Relaxed structures from a DFT study of an adlayer of CH3 on Si-terminated MnP-type RhSi(011) (axes b < a < c)

They can include metastable forms and reference structures, such as a clean host or a free molecule. Learned potentials proposed many of the starting structures, and made any amorphous part.

A slab (CH3Rh48Si48), relaxed in rev-vdW-DF2 with the first 48 atoms held:
100
Lattice="13.2151 0 0 -5.5688 11.9845 0 0 0 22.5" pbc="T T F"
Si 12.645 1.027 6
Si 5.431 1.414 6
Si 7.949 4.023 6
Si 0.735 4.41 6
Si 3.253 7.019 6
Si 9.255 7.406 6
Si -1.443 10.016 6
Si 4.559 10.403 6
Rh 10.353 0.718 6.726
Rh 1.421 2.201 6.726
Rh 5.657 3.714 6.726
Rh 9.94 5.197 6.726
Rh 0.961 6.71 6.726
Rh 5.244 8.194 6.726
Rh -3.735 9.707 6.726
Rh 0.548 11.19 6.726
Rh 3.475 0.243 6.992
Rh 7.711 1.756 6.992
Rh -1.221 3.239 6.992
Rh 3.015 4.752 6.992
Rh 7.298 6.235 6.992
Rh -1.681 7.748 6.992
Rh 2.602 9.231 6.992
Rh 6.838 10.744 6.992
Si 3.701 2.543 7.718
Si 9.702 2.93 7.718
Si -0.995 5.539 7.718
Si 5.006 5.926 7.718
Si 7.524 8.535 7.718
Si 0.31 8.922 7.718
Si 2.828 11.531 7.718
Si -4.386 11.918 7.718
Si 0.161 2.173 8.795
Si 6.162 2.559 8.795
Si 8.68 5.169 8.795
Si 1.466 5.556 8.795
Si 3.984 8.165 8.795
Si -3.23 8.552 8.795
Si -0.712 11.161 8.795
Si 5.289 11.548 8.795
Rh 6.848 0.35 9.521
Rh 11.084 1.863 9.521
Rh 2.152 3.346 9.521
Rh 6.388 4.859 9.521
Rh -2.544 6.343 9.521
Rh 1.692 7.856 9.521
Rh 5.975 9.339 9.521
Rh -3.004 10.852 9.521
Rh 4.225 1.393 9.71
Rh 8.44 2.92 9.73
Rh -0.471 4.391 9.731
Rh 3.745 5.915 9.732
Rh 8.047 7.386 9.726
Rh -0.954 8.918 9.728
Rh 3.351 10.383 9.731
Rh 7.564 11.909 9.722
Si 9.122 0.708 10.479
Si 1.932 1.078 10.467
Si 4.427 3.699 10.485
Si 10.449 4.077 10.479
Si -0.27 6.706 10.475
Si 5.751 7.079 10.487
Si 8.26 9.709 10.482
Si 1.053 10.073 10.476
Si 5.611 0.472 11.656
Si 11.704 0.782 11.661
Si 0.923 3.447 11.675
Si 7.006 3.792 11.667
Si 9.433 6.446 11.658
Si 2.32 6.782 11.666
Si 4.751 9.454 11.669
Si -2.443 9.818 11.722
Rh 3.321 0.182 12.204
Rh -1.688 7.578 12.245
Rh 6.853 10.557 12.234
Rh 7.711 1.581 12.261
Rh -1.381 3.161 12.253
Rh 3.009 4.566 12.261
Rh 7.129 6.16 12.259
Rh 2.439 9.159 12.25
Rh 8.833 8.609 12.449
Rh 0.706 1.135 12.456
Rh 5.015 2.645 12.506
Rh 9.237 4.163 12.501
Rh 0.318 5.637 12.49
Rh 4.54 7.169 12.507
Rh -0.169 10.158 12.488
Rh 4.141 11.628 12.498
Si 9.939 1.949 13.039
Si 5.234 4.949 13.045
Si -1.981 5.345 13.033
Si 0.538 7.948 13.022
Si 1.829 11.331 13.035
Si 2.703 2.304 13.056
Si 6.548 8.352 13.064
Si -4.153 10.93 13.322
C -3.889 10.79 15.189
H -2.891 10.369 15.387
H -4.648 10.136 15.645
H -3.945 11.786 15.653

A slab (CH3Rh48Si48), relaxed in rev-vdW-DF2 with the first 48 atoms held:
100
Lattice="13.2151 0 0 -5.5688 11.9845 0 0 0 22.5" pbc="T T F"
Si 12.645 1.027 6
Si 5.431 1.414 6
Si 7.949 4.023 6
Si 0.735 4.41 6
Si 3.253 7.019 6
Si 9.255 7.406 6
Si -1.443 10.016 6
Si 4.559 10.403 6
Rh 10.353 0.718 6.726
Rh 1.421 2.201 6.726
Rh 5.657 3.714 6.726
Rh 9.94 5.197 6.726
Rh 0.961 6.71 6.726
Rh 5.244 8.194 6.726
Rh -3.735 9.707 6.726
Rh 0.548 11.19 6.726
Rh 3.475 0.243 6.992
Rh 7.711 1.756 6.992
Rh -1.221 3.239 6.992
Rh 3.015 4.752 6.992
Rh 7.298 6.235 6.992
Rh -1.681 7.748 6.992
Rh 2.602 9.231 6.992
Rh 6.838 10.744 6.992
Si 3.701 2.543 7.718
Si 9.702 2.93 7.718
Si -0.995 5.539 7.718
Si 5.006 5.926 7.718
Si 7.524 8.535 7.718
Si 0.31 8.922 7.718
Si 2.828 11.531 7.718
Si -4.386 11.918 7.718
Si 0.161 2.173 8.795
Si 6.162 2.559 8.795
Si 8.68 5.169 8.795
Si 1.466 5.556 8.795
Si 3.984 8.165 8.795
Si -3.23 8.552 8.795
Si -0.712 11.161 8.795
Si 5.289 11.548 8.795
Rh 6.848 0.35 9.521
Rh 11.084 1.863 9.521
Rh 2.152 3.346 9.521
Rh 6.388 4.859 9.521
Rh -2.544 6.343 9.521
Rh 1.692 7.856 9.521
Rh 5.975 9.339 9.521
Rh -3.004 10.852 9.521
Rh 4.225 1.393 9.71
Rh 8.44 2.92 9.73
Rh -0.471 4.391 9.731
Rh 3.745 5.915 9.732
Rh 8.047 7.386 9.726
Rh -0.954 8.919 9.728
Rh 3.351 10.383 9.731
Rh 7.564 11.909 9.721
Si 9.122 0.708 10.48
Si 1.932 1.078 10.467
Si 4.427 3.699 10.484
Si 10.449 4.077 10.48
Si -0.27 6.706 10.475
Si 5.751 7.079 10.487
Si 8.26 9.709 10.481
Si 1.053 10.072 10.476
Si 5.612 0.472 11.656
Si 11.704 0.782 11.662
Si 0.923 3.447 11.675
Si 7.006 3.792 11.667
Si 9.433 6.446 11.659
Si 2.32 6.783 11.666
Si 4.751 9.455 11.67
Si -2.443 9.818 11.722
Rh 3.321 0.183 12.204
Rh -1.688 7.578 12.245
Rh 6.853 10.557 12.233
Rh 7.711 1.582 12.261
Rh -1.381 3.162 12.254
Rh 3.009 4.566 12.261
Rh 7.129 6.16 12.259
Rh 2.44 9.159 12.251
Rh 8.833 8.61 12.45
Rh 0.706 1.135 12.457
Rh 5.015 2.646 12.506
Rh 9.237 4.163 12.501
Rh 0.318 5.637 12.49
Rh 4.54 7.169 12.507
Rh -0.168 10.158 12.488
Rh 4.141 11.629 12.498
Si 9.939 1.95 13.039
Si 5.234 4.949 13.045
Si -1.981 5.346 13.033
Si 0.538 7.949 13.023
Si 1.83 11.332 13.035
Si 2.703 2.305 13.056
Si 6.548 8.352 13.064
Si -4.152 10.932 13.321
C -3.887 10.793 15.188
H -2.877 10.403 15.388
H -4.627 10.118 15.642
H -3.973 11.788 15.653

A slab (C4H12Rh48Si48), relaxed in rev-vdW-DF2 with the first 48 atoms held:
112
Lattice="13.2151 0 0 -5.5688 11.9845 0 0 0 22.5" pbc="T T F"
Si 12.645 1.027 6
Si 5.431 1.414 6
Si 7.949 4.023 6
Si 0.735 4.41 6
Si 3.253 7.019 6
Si 9.255 7.406 6
Si -1.443 10.016 6
Si 4.559 10.403 6
Rh 10.353 0.718 6.726
Rh 1.421 2.201 6.726
Rh 5.657 3.714 6.726
Rh 9.94 5.197 6.726
Rh 0.961 6.71 6.726
Rh 5.244 8.194 6.726
Rh -3.735 9.707 6.726
Rh 0.548 11.19 6.726
Rh 3.475 0.243 6.992
Rh 7.711 1.756 6.992
Rh -1.221 3.239 6.992
Rh 3.015 4.752 6.992
Rh 7.298 6.235 6.992
Rh -1.681 7.748 6.992
Rh 2.602 9.231 6.992
Rh 6.838 10.744 6.992
Si 3.701 2.543 7.718
Si 9.702 2.93 7.718
Si -0.995 5.539 7.718
Si 5.006 5.926 7.718
Si 7.524 8.535 7.718
Si 0.31 8.922 7.718
Si 2.828 11.531 7.718
Si -4.386 11.918 7.718
Si 0.161 2.173 8.795
Si 6.162 2.559 8.795
Si 8.68 5.169 8.795
Si 1.466 5.556 8.795
Si 3.984 8.165 8.795
Si -3.23 8.552 8.795
Si -0.712 11.161 8.795
Si 5.289 11.548 8.795
Rh 6.848 0.35 9.521
Rh 11.084 1.863 9.521
Rh 2.152 3.346 9.521
Rh 6.388 4.859 9.521
Rh -2.544 6.343 9.521
Rh 1.692 7.856 9.521
Rh 5.975 9.339 9.521
Rh -3.004 10.852 9.521
Rh 4.236 1.39 9.716
Rh 8.435 2.931 9.713
Rh -0.462 4.389 9.722
Rh 3.734 5.925 9.706
Rh 8.052 7.386 9.713
Rh -0.958 8.914 9.718
Rh 3.357 10.378 9.709
Rh 7.566 11.912 9.729
Si 9.111 0.71 10.463
Si 1.947 1.092 10.477
Si 4.417 3.717 10.467
Si 10.451 4.076 10.477
Si -0.259 6.71 10.473
Si 5.75 7.067 10.46
Si 8.248 9.693 10.484
Si 1.068 10.065 10.471
Si 5.658 0.4 11.73
Si 11.682 0.773 11.678
Si 0.981 3.408 11.727
Si 6.948 3.818 11.731
Si 9.441 6.457 11.667
Si 2.256 6.815 11.723
Si 4.728 9.432 11.672
Si -2.397 9.764 11.666
Rh 3.307 0.159 12.214
Rh 7.695 1.591 12.184
Rh -1.386 3.145 12.235
Rh 3.035 4.585 12.192
Rh 7.14 6.166 12.189
Rh -1.665 7.547 12.219
Rh 2.428 9.171 12.2
Rh 6.825 10.543 12.249
Rh 0.699 1.142 12.44
Rh 4.99 2.593 12.406
Rh 0.324 5.596 12.431
Rh 4.517 7.124 12.444
Rh -0.177 10.107 12.425
Rh 9.229 4.165 12.485
Rh 8.837 8.634 12.506
Rh 4.103 11.604 12.453
Si 9.893 1.93 13.023
Si -1.97 5.334 13.036
Si 6.515 8.285 13.042
Si -4.144 10.948 13.051
Si 2.732 2.343 13.296
Si 5.201 4.908 13.306
Si 0.547 7.931 13.312
Si 1.818 11.294 13.317
C 2.513 2.438 15.178
C 5.524 4.824 15.171
C 0.741 7.762 15.189
C 1.584 11.555 15.18
H 6.537 4.43 15.346
H 6.186 0.065 15.364
H 1.69 1.788 15.509
H 2.301 3.472 15.489
H 1.809 7.736 15.456
H 7.955 0.209 15.577
H 5.466 5.834 15.604
H 0.257 6.843 15.553
H 3.439 2.103 15.671
H 4.797 4.174 15.679
H 0.274 8.624 15.691
H 1.594 10.593 15.713

A slab (C4H12Rh48Si48), relaxed in rev-vdW-DF2 with the first 48 atoms held:
112
Lattice="13.2151 0 0 -5.5688 11.9845 0 0 0 22.5" pbc="T T F"
Si 12.645 1.027 6
Si 5.431 1.414 6
Si 7.949 4.023 6
Si 0.735 4.41 6
Si 3.253 7.019 6
Si 9.255 7.406 6
Si -1.443 10.016 6
Si 4.559 10.403 6
Rh 10.353 0.718 6.726
Rh 1.421 2.201 6.726
Rh 5.657 3.714 6.726
Rh 9.94 5.197 6.726
Rh 0.961 6.71 6.726
Rh 5.244 8.194 6.726
Rh -3.735 9.707 6.726
Rh 0.548 11.19 6.726
Rh 3.475 0.243 6.992
Rh 7.711 1.756 6.992
Rh -1.221 3.239 6.992
Rh 3.015 4.752 6.992
Rh 7.298 6.235 6.992
Rh -1.681 7.748 6.992
Rh 2.602 9.231 6.992
Rh 6.838 10.744 6.992
Si 3.701 2.543 7.718
Si 9.702 2.93 7.718
Si -0.995 5.539 7.718
Si 5.006 5.926 7.718
Si 7.524 8.535 7.718
Si 0.31 8.922 7.718
Si 2.828 11.531 7.718
Si -4.386 11.918 7.718
Si 0.161 2.173 8.795
Si 6.162 2.559 8.795
Si 8.68 5.169 8.795
Si 1.466 5.556 8.795
Si 3.984 8.165 8.795
Si -3.23 8.552 8.795
Si -0.712 11.161 8.795
Si 5.289 11.548 8.795
Rh 6.848 0.35 9.521
Rh 11.084 1.863 9.521
Rh 2.152 3.346 9.521
Rh 6.388 4.859 9.521
Rh -2.544 6.343 9.521
Rh 1.692 7.856 9.521
Rh 5.975 9.339 9.521
Rh -3.004 10.852 9.521
Rh 4.236 1.391 9.705
Rh 8.432 2.93 9.705
Rh -0.468 4.387 9.725
Rh 3.739 5.919 9.725
Rh 8.06 7.383 9.705
Rh -0.96 8.922 9.705
Rh 3.356 10.379 9.725
Rh 7.562 11.911 9.725
Si 9.114 0.714 10.462
Si 1.939 1.075 10.462
Si 4.429 3.71 10.475
Si 10.453 4.082 10.475
Si -0.278 6.706 10.462
Si 5.763 7.068 10.462
Si 8.253 9.702 10.475
Si 1.062 10.075 10.475
Si 5.661 0.405 11.717
Si 11.686 0.772 11.683
Si 0.908 3.433 11.684
Si 6.938 3.806 11.717
Si 9.484 6.398 11.716
Si 2.294 6.764 11.683
Si 4.731 9.425 11.683
Si -2.454 9.799 11.717
Rh 3.318 0.164 12.191
Rh 7.706 1.581 12.191
Rh -1.411 3.149 12.221
Rh 3.014 4.542 12.221
Rh 7.142 6.157 12.191
Rh -1.686 7.573 12.191
Rh 2.413 9.142 12.221
Rh 6.837 10.534 12.221
Rh 0.702 1.124 12.444
Rh 5.004 2.599 12.434
Rh 9.204 4.135 12.434
Rh 0.287 5.605 12.444
Rh 4.526 7.116 12.444
Rh 8.827 8.591 12.434
Rh -0.188 10.127 12.434
Rh 4.11 11.597 12.444
Si 9.899 1.932 13.046
Si 2.713 2.301 13.046
Si 0.507 7.924 13.046
Si 6.536 8.293 13.046
Si 5.231 4.916 13.303
Si -2.006 5.317 13.302
Si -4.161 10.908 13.302
Si 1.817 11.31 13.302
C 5.497 4.797 15.173
C -2.224 5.509 15.173
C -3.895 10.79 15.173
C 1.598 11.5 15.173
H 6.4 0.28 15.376
H 6.506 4.407 15.376
H 10.251 6.299 15.376
H -2.876 10.425 15.376
H 4.756 4.126 15.633
H 10.645 4.57 15.628
H -1.268 5.802 15.634
H 5.412 5.795 15.631
H -4.62 10.1 15.631
H 1.286 10.55 15.631
H -4.006 11.785 15.633
H 2.544 11.828 15.632

A slab (C4H12Rh48Si48), relaxed in rev-vdW-DF2 with the first 48 atoms held:
112
Lattice="13.2151 0 0 -5.5688 11.9845 0 0 0 22.5" pbc="T T F"
Si 12.645 1.027 6
Si 5.431 1.414 6
Si 7.949 4.023 6
Si 0.735 4.41 6
Si 3.253 7.019 6
Si 9.255 7.406 6
Si -1.443 10.016 6
Si 4.559 10.403 6
Rh 10.353 0.718 6.726
Rh 1.421 2.201 6.726
Rh 5.657 3.714 6.726
Rh 9.94 5.197 6.726
Rh 0.961 6.71 6.726
Rh 5.244 8.194 6.726
Rh -3.735 9.707 6.726
Rh 0.548 11.19 6.726
Rh 3.475 0.243 6.992
Rh 7.711 1.756 6.992
Rh -1.221 3.239 6.992
Rh 3.015 4.752 6.992
Rh 7.298 6.235 6.992
Rh -1.681 7.748 6.992
Rh 2.602 9.231 6.992
Rh 6.838 10.744 6.992
Si 3.701 2.543 7.718
Si 9.702 2.93 7.718
Si -0.995 5.539 7.718
Si 5.006 5.926 7.718
Si 7.524 8.535 7.718
Si 0.31 8.922 7.718
Si 2.828 11.531 7.718
Si -4.386 11.918 7.718
Si 0.161 2.173 8.795
Si 6.162 2.559 8.795
Si 8.68 5.169 8.795
Si 1.466 5.556 8.795
Si 3.984 8.165 8.795
Si -3.23 8.552 8.795
Si -0.712 11.161 8.795
Si 5.289 11.548 8.795
Rh 6.848 0.35 9.521
Rh 11.084 1.863 9.521
Rh 2.152 3.346 9.521
Rh 6.388 4.859 9.521
Rh -2.544 6.343 9.521
Rh 1.692 7.856 9.521
Rh 5.975 9.339 9.521
Rh -3.004 10.852 9.521
Rh 4.237 1.394 9.71
Rh 8.438 2.925 9.711
Rh -0.468 4.388 9.722
Rh 3.741 5.927 9.73
Rh 8.058 7.385 9.721
Rh -0.962 8.921 9.704
Rh 3.356 10.38 9.71
Rh 7.561 11.913 9.723
Si 9.119 0.706 10.473
Si 1.941 1.072 10.456
Si 4.42 3.704 10.47
Si 10.458 4.085 10.485
Si -0.278 6.716 10.477
Si 5.757 7.076 10.471
Si 8.256 9.706 10.469
Si 1.063 10.068 10.47
Si 5.67 0.417 11.73
Si 11.683 0.781 11.683
Si 0.899 3.43 11.675
Si 7.004 3.776 11.659
Si 9.504 6.401 11.725
Si 2.244 6.825 11.741
Si 4.733 9.453 11.665
Si -2.442 9.793 11.715
Rh 3.333 0.164 12.186
Rh 7.715 1.577 12.202
Rh -1.408 3.15 12.228
Rh 2.991 4.569 12.231
Rh 7.136 6.152 12.233
Rh -1.663 7.575 12.2
Rh 2.428 9.176 12.196
Rh 6.851 10.548 12.218
Rh 0.709 1.119 12.441
Rh 0.29 5.6 12.423
Rh 8.835 8.59 12.428
Rh -0.185 10.117 12.417
Rh 5.009 2.632 12.482
Rh 9.222 4.145 12.453
Rh 4.526 7.162 12.479
Rh 4.117 11.608 12.467
Si 2.705 2.299 13.021
Si 5.226 4.944 13.006
Si 6.543 8.336 13.033
Si 9.909 1.935 13.072
Si -1.977 5.343 13.316
Si 0.512 7.938 13.311
Si -4.146 10.911 13.301
Si 1.81 11.282 13.319
C -2.234 5.468 15.19
C 0.786 7.797 15.186
C -3.875 10.78 15.169
C 1.598 11.547 15.183
H 6.611 0.498 15.351
H 10.175 6.19 15.397
H -2.853 10.419 15.364
H 0.937 6.747 15.479
H 1.671 8.375 15.49
H 10.698 4.491 15.607
H -4.593 10.082 15.625
H -3.989 11.77 15.637
H -1.318 5.818 15.689
H -0.096 8.186 15.721
H 1.054 10.719 15.66
H 2.589 11.645 15.655

A slab (C4H12Rh48Si48), relaxed in rev-vdW-DF2 with the first 48 atoms held:
112
Lattice="13.2151 0 0 -5.5688 11.9845 0 0 0 22.5" pbc="T T F"
Si 12.645 1.027 6
Si 5.431 1.414 6
Si 7.949 4.023 6
Si 0.735 4.41 6
Si 3.253 7.019 6
Si 9.255 7.406 6
Si -1.443 10.016 6
Si 4.559 10.403 6
Rh 10.353 0.718 6.726
Rh 1.421 2.201 6.726
Rh 5.657 3.714 6.726
Rh 9.94 5.197 6.726
Rh 0.961 6.71 6.726
Rh 5.244 8.194 6.726
Rh -3.735 9.707 6.726
Rh 0.548 11.19 6.726
Rh 3.475 0.243 6.992
Rh 7.711 1.756 6.992
Rh -1.221 3.239 6.992
Rh 3.015 4.752 6.992
Rh 7.298 6.235 6.992
Rh -1.681 7.748 6.992
Rh 2.602 9.231 6.992
Rh 6.838 10.744 6.992
Si 3.701 2.543 7.718
Si 9.702 2.93 7.718
Si -0.995 5.539 7.718
Si 5.006 5.926 7.718
Si 7.524 8.535 7.718
Si 0.31 8.922 7.718
Si 2.828 11.531 7.718
Si -4.386 11.918 7.718
Si 0.161 2.173 8.795
Si 6.162 2.559 8.795
Si 8.68 5.169 8.795
Si 1.466 5.556 8.795
Si 3.984 8.165 8.795
Si -3.23 8.552 8.795
Si -0.712 11.161 8.795
Si 5.289 11.548 8.795
Rh 6.848 0.35 9.521
Rh 11.084 1.863 9.521
Rh 2.152 3.346 9.521
Rh 6.388 4.859 9.521
Rh -2.544 6.343 9.521
Rh 1.692 7.856 9.521
Rh 5.975 9.339 9.521
Rh -3.004 10.852 9.521
Rh 4.23 1.392 9.709
Rh 8.435 2.928 9.724
Rh -0.467 4.385 9.718
Rh 3.737 5.925 9.724
Rh 8.06 7.382 9.703
Rh -0.961 8.921 9.707
Rh 3.356 10.382 9.714
Rh 7.563 11.911 9.725
Si 9.118 0.71 10.48
Si 1.933 1.076 10.466
Si 4.425 3.719 10.477
Si 10.455 4.089 10.475
Si -0.281 6.714 10.469
Si 5.761 7.069 10.46
Si 8.255 9.702 10.473
Si 1.055 10.062 10.461
Si 5.605 0.437 11.669
Si 11.694 0.776 11.672
Si 0.909 3.428 11.677
Si 6.933 3.807 11.724
Si 9.495 6.407 11.72
Si 2.242 6.796 11.736
Si 4.743 9.443 11.677
Si -2.446 9.796 11.719
Rh 3.306 0.165 12.197
Rh 7.691 1.562 12.242
Rh -1.409 3.159 12.215
Rh 3.002 4.557 12.219
Rh 7.142 6.162 12.186
Rh -1.667 7.576 12.197
Rh 2.441 9.151 12.186
Rh 6.845 10.537 12.225
Rh 4.992 2.615 12.441
Rh 9.198 4.142 12.433
Rh 0.281 5.595 12.415
Rh 4.515 7.125 12.434
Rh 8.833 8.593 12.431
Rh -0.18 10.114 12.445
Rh 0.701 1.127 12.454
Rh 4.135 11.627 12.496
Si 9.926 1.96 13.041
Si 6.533 8.294 13.043
Si 1.818 11.282 13.036
Si 2.703 2.314 13.058
Si 5.221 4.94 13.295
Si -1.99 5.336 13.303
Si 0.503 7.909 13.31
Si -4.16 10.905 13.31
C 5.48 4.829 15.168
C -2.216 5.435 15.183
C 0.829 7.815 15.174
C -3.889 10.778 15.179
H 6.479 4.416 15.376
H 1.754 7.245 15.355
H -2.866 10.418 15.376
H 10.266 4.692 15.53
H -2.558 6.441 15.473
H 4.723 4.178 15.63
H 5.418 5.832 15.617
H 0.957 8.828 15.585
H -4.607 10.08 15.634
H -4.004 11.769 15.644
H -1.253 5.233 15.681
H -0.001 7.317 15.697

A slab (C6H18Rh48Si48), relaxed in rev-vdW-DF2 with the first 48 atoms held:
120
Lattice="13.2151 0 0 -5.5688 11.9845 0 0 0 22.5" pbc="T T F"
Si 12.645 1.027 6
Si 5.431 1.414 6
Si 7.949 4.023 6
Si 0.735 4.41 6
Si 3.253 7.019 6
Si 9.255 7.406 6
Si -1.443 10.016 6
Si 4.559 10.403 6
Rh 10.353 0.718 6.726
Rh 1.421 2.201 6.726
Rh 5.657 3.714 6.726
Rh 9.94 5.197 6.726
Rh 0.961 6.71 6.726
Rh 5.244 8.194 6.726
Rh -3.735 9.707 6.726
Rh 0.548 11.19 6.726
Rh 3.475 0.243 6.992
Rh 7.711 1.756 6.992
Rh -1.221 3.239 6.992
Rh 3.015 4.752 6.992
Rh 7.298 6.235 6.992
Rh -1.681 7.748 6.992
Rh 2.602 9.231 6.992
Rh 6.838 10.744 6.992
Si 3.701 2.543 7.718
Si 9.702 2.93 7.718
Si -0.995 5.539 7.718
Si 5.006 5.926 7.718
Si 7.524 8.535 7.718
Si 0.31 8.922 7.718
Si 2.828 11.531 7.718
Si -4.386 11.918 7.718
Si 0.161 2.173 8.795
Si 6.162 2.559 8.795
Si 8.68 5.169 8.795
Si 1.466 5.556 8.795
Si 3.984 8.165 8.795
Si -3.23 8.552 8.795
Si -0.712 11.161 8.795
Si 5.289 11.548 8.795
Rh 6.848 0.35 9.521
Rh 11.084 1.863 9.521
Rh 2.152 3.346 9.521
Rh 6.388 4.859 9.521
Rh -2.544 6.343 9.521
Rh 1.692 7.856 9.521
Rh 5.975 9.339 9.521
Rh -3.004 10.852 9.521
Rh 4.24 1.396 9.711
Rh 8.435 2.928 9.71
Rh -0.462 4.391 9.712
Rh 3.74 5.93 9.725
Rh 8.063 7.384 9.716
Rh -0.96 8.927 9.711
Rh 3.368 10.381 9.707
Rh 7.558 11.922 9.708
Si 9.117 0.717 10.473
Si 1.94 1.072 10.455
Si 4.423 3.707 10.476
Si 10.463 4.075 10.477
Si -0.282 6.719 10.481
Si 5.771 7.083 10.47
Si 8.238 9.711 10.464
Si 1.079 10.068 10.474
Si 5.688 0.43 11.739
Si 11.645 0.829 11.735
Si 0.906 3.444 11.673
Si 7.007 3.779 11.665
Si 9.499 6.401 11.736
Si 2.236 6.828 11.741
Si 4.8 9.413 11.725
Si -2.443 9.801 11.731
Rh 3.34 0.169 12.179
Rh 7.742 1.576 12.202
Rh -1.392 3.179 12.201
Rh 2.998 4.571 12.232
Rh 7.134 6.161 12.21
Rh -1.675 7.582 12.201
Rh 2.448 9.18 12.197
Rh 6.857 10.584 12.192
Rh 0.706 1.132 12.438
Rh 9.225 4.125 12.43
Rh 0.287 5.614 12.431
Rh 4.513 7.145 12.425
Rh 8.814 8.591 12.404
Rh -0.174 10.125 12.41
Rh 4.133 11.592 12.417
Rh 5.021 2.641 12.491
Si 2.706 2.301 13.015
Si 5.242 4.962 13.026
Si 9.921 1.925 13.32
Si -1.988 5.319 13.318
Si 0.513 7.946 13.307
Si 6.546 8.336 13.289
Si -4.177 10.907 13.297
Si 1.849 11.303 13.31
C 10.201 1.804 15.196
C -2.221 5.499 15.196
C 0.785 7.841 15.184
C 6.327 8.445 15.171
C -3.85 10.818 15.163
C 1.62 11.47 15.189
H -2.919 10.257 15.342
H 11.236 2.095 15.434
H 1.865 7.86 15.397
H 7.538 0.468 15.539
H 10.033 5.067 15.514
H -2.198 6.561 15.483
H 5.573 7.723 15.519
H 6.014 9.46 15.46
H 0.557 11.361 15.453
H 10.025 0.783 15.564
H 0.355 6.921 15.604
H -3.732 11.832 15.574
H 9.518 2.49 15.721
H -1.411 4.971 15.723
H 7.283 8.215 15.667
H 0.318 8.708 15.68
H -4.674 10.311 15.687
H 2.19 10.682 15.707

A slab (C6H18Rh48Si48), relaxed in rev-vdW-DF2 with the first 48 atoms held:
120
Lattice="13.2151 0 0 -5.5688 11.9845 0 0 0 22.5" pbc="T T F"
Si 12.645 1.027 6
Si 5.431 1.414 6
Si 7.949 4.023 6
Si 0.735 4.41 6
Si 3.253 7.019 6
Si 9.255 7.406 6
Si -1.443 10.016 6
Si 4.559 10.403 6
Rh 10.353 0.718 6.726
Rh 1.421 2.201 6.726
Rh 5.657 3.714 6.726
Rh 9.94 5.197 6.726
Rh 0.961 6.71 6.726
Rh 5.244 8.194 6.726
Rh -3.735 9.707 6.726
Rh 0.548 11.19 6.726
Rh 3.475 0.243 6.992
Rh 7.711 1.756 6.992
Rh -1.221 3.239 6.992
Rh 3.015 4.752 6.992
Rh 7.298 6.235 6.992
Rh -1.681 7.748 6.992
Rh 2.602 9.231 6.992
Rh 6.838 10.744 6.992
Si 3.701 2.543 7.718
Si 9.702 2.93 7.718
Si -0.995 5.539 7.718
Si 5.006 5.926 7.718
Si 7.524 8.535 7.718
Si 0.31 8.922 7.718
Si 2.828 11.531 7.718
Si -4.386 11.918 7.718
Si 0.161 2.173 8.795
Si 6.162 2.559 8.795
Si 8.68 5.169 8.795
Si 1.466 5.556 8.795
Si 3.984 8.165 8.795
Si -3.23 8.552 8.795
Si -0.712 11.161 8.795
Si 5.289 11.548 8.795
Rh 6.848 0.35 9.521
Rh 11.084 1.863 9.521
Rh 2.152 3.346 9.521
Rh 6.388 4.859 9.521
Rh -2.544 6.343 9.521
Rh 1.692 7.856 9.521
Rh 5.975 9.339 9.521
Rh -3.004 10.852 9.521
Rh 4.238 1.391 9.718
Rh 8.429 2.933 9.706
Rh -0.456 4.388 9.709
Rh 3.737 5.923 9.708
Rh 8.062 7.385 9.712
Rh -0.955 8.921 9.712
Rh 3.365 10.381 9.72
Rh 7.561 11.924 9.709
Si 9.11 0.725 10.472
Si 1.946 1.089 10.475
Si 4.42 3.713 10.469
Si 10.467 4.072 10.465
Si -0.273 6.698 10.466
Si 5.772 7.067 10.471
Si 8.24 9.702 10.466
Si 1.076 10.075 10.479
Si 5.671 0.409 11.727
Si 11.633 0.833 11.733
Si 0.979 3.423 11.73
Si 6.942 3.815 11.73
Si 9.486 6.412 11.733
Si 2.299 6.768 11.676
Si 4.787 9.391 11.735
Si -2.4 9.778 11.677
Rh 3.302 0.163 12.219
Rh 7.724 1.589 12.195
Rh -1.375 3.187 12.194
Rh 3.044 4.567 12.198
Rh 7.147 6.168 12.194
Rh -1.676 7.57 12.191
Rh 2.434 9.139 12.219
Rh 6.829 10.581 12.185
Rh 0.692 1.158 12.427
Rh 4.997 2.59 12.409
Rh 9.211 4.126 12.403
Rh 4.532 7.109 12.421
Rh 8.814 8.608 12.447
Rh -0.164 10.133 12.442
Rh 4.115 11.584 12.409
Rh 0.304 5.607 12.452
Si -4.183 10.932 13.034
Si 0.527 7.921 13.054
Si 9.908 1.943 13.295
Si 2.72 2.333 13.304
Si 5.228 4.918 13.308
Si -2.003 5.29 13.301
Si 6.526 8.291 13.302
Si 1.853 11.33 13.3
C 10.187 1.809 15.171
C 2.482 2.461 15.18
C 5.517 4.774 15.181
C -2.213 5.557 15.168
C 6.317 8.563 15.167
C 1.607 11.461 15.176
H -2.74 6.51 15.334
H 5.702 9.462 15.33
H 6.429 0.258 15.389
H 1.783 3.283 15.403
H 10.371 0.763 15.459
H 11.054 2.413 15.476
H 5.673 3.723 15.468
H 6.403 5.354 15.479
H 2.071 1.524 15.585
H 10.43 4.746 15.64
H -1.222 5.625 15.645
H 7.302 8.732 15.63
H 1.25 10.507 15.588
H 9.294 2.167 15.708
H 3.439 2.676 15.679
H 4.639 5.157 15.725
H 5.831 7.707 15.657
H 2.549 11.736 15.675
